Relaxed structures from a DFT study of the etch step HBr(g) → Br (on 2 Sr) + H (on 1 O) (HBr splitting its H-Br bond, starting over Sr and O) on bare tetragonal SrTiO3(001), SrO-ended

They can include metastable forms and reference structures, such as a clean host or a free molecule. Learned potentials proposed many of the starting structures, and made any amorphous part.

A slab (BrHO56Sr24Ti16), relaxed in r2SCAN+rVV10 with the first 40 atoms held:
98
Lattice="11.0046 0 0 0 11.0046 0 0 0 25" pbc="T T F"
O 5.495 0.001 6
O 10.998 0.001 6
O 2.754 2.752 6
O 8.257 2.752 6
O 5.495 5.503 6
O 10.998 5.503 6
O 2.754 8.255 6
O 8.257 8.255 6
Sr 2.751 0.003 6.193
Sr 8.253 0.003 6.193
Sr 5.499 2.754 6.193
Sr 11.001 2.754 6.193
Sr 2.751 5.505 6.193
Sr 8.253 5.505 6.193
Sr 5.499 8.256 6.193
Sr 11.001 8.256 6.193
Ti 5.501 0.002 7.918
Ti 11.003 0.002 7.918
Ti 2.749 2.753 7.918
Ti 8.252 2.753 7.918
Ti 5.501 5.505 7.918
Ti 11.003 5.505 7.918
Ti 2.749 8.256 7.918
Ti 8.252 8.256 7.918
O 4.061 1.313 7.957
O 9.564 1.313 7.957
O 1.31 1.441 7.95
O 6.812 1.441 7.95
O 4.188 4.064 7.957
O 9.69 4.064 7.957
O 1.437 4.192 7.951
O 6.939 4.192 7.951
O 4.061 6.816 7.957
O 9.564 6.816 7.957
O 1.31 6.943 7.95
O 6.812 6.943 7.95
O 4.188 9.567 7.957
O 9.69 9.567 7.957
O 1.437 9.694 7.951
O 6.939 9.694 7.951
Sr 8.255 0 9.929
Sr 2.755 0.054 9.929
Sr 5.506 2.746 9.92
Sr 0.002 2.756 9.923
O 2.735 2.754 9.911
O 8.226 2.772 9.889
Sr 2.743 5.448 9.929
O 0.033 5.524 9.918
O 5.499 5.511 9.904
Sr 8.255 5.496 9.92
Sr 5.558 8.257 9.925
O 8.244 8.26 9.911
Sr 10.951 8.256 9.934
O 0.057 10.949 9.923
O 5.481 10.973 9.918
O 2.697 8.303 9.974
O 9.677 1.448 11.764
O 9.573 4.187 11.849
Ti 2.751 8.249 11.816
O 1.446 1.306 11.891
O 6.931 1.318 11.853
O 4.188 1.438 11.858
Ti 2.748 2.74 11.929
Ti 8.26 2.739 11.88
O 1.32 4.07 11.895
O 6.82 4.073 11.852
O 4.067 4.185 11.862
Ti 0 5.507 11.941
Ti 5.505 5.492 11.905
O 6.932 6.825 11.87
O 4.177 6.948 11.862
O 9.681 6.933 11.867
Ti 8.258 8.252 11.925
O 6.819 9.571 11.89
O 9.579 9.675 11.877
Ti 5.493 11 11.942
Ti 11 0 11.957
O 1.448 6.836 11.957
O 4.044 9.677 11.969
O 1.343 9.545 12.14
Sr 5.526 2.748 13.639
Sr 8.246 5.47 13.637
Sr 8.247 0.028 13.665
Sr 10.955 2.751 13.658
Sr 2.783 5.442 13.675
Sr 5.557 8.21 13.67
Sr 2.747 0.081 13.768
O 5.521 0.056 13.831
O 10.815 0.185 13.781
O 2.782 2.742 13.831
O 8.263 2.745 13.797
O 5.522 5.477 13.808
O 10.948 5.488 13.832
O 8.261 8.236 13.832
Sr 10.902 8.242 13.779
O 3.046 7.958 14.026
H 2.629 8.37 14.805
Br 1.44 9.558 16.246
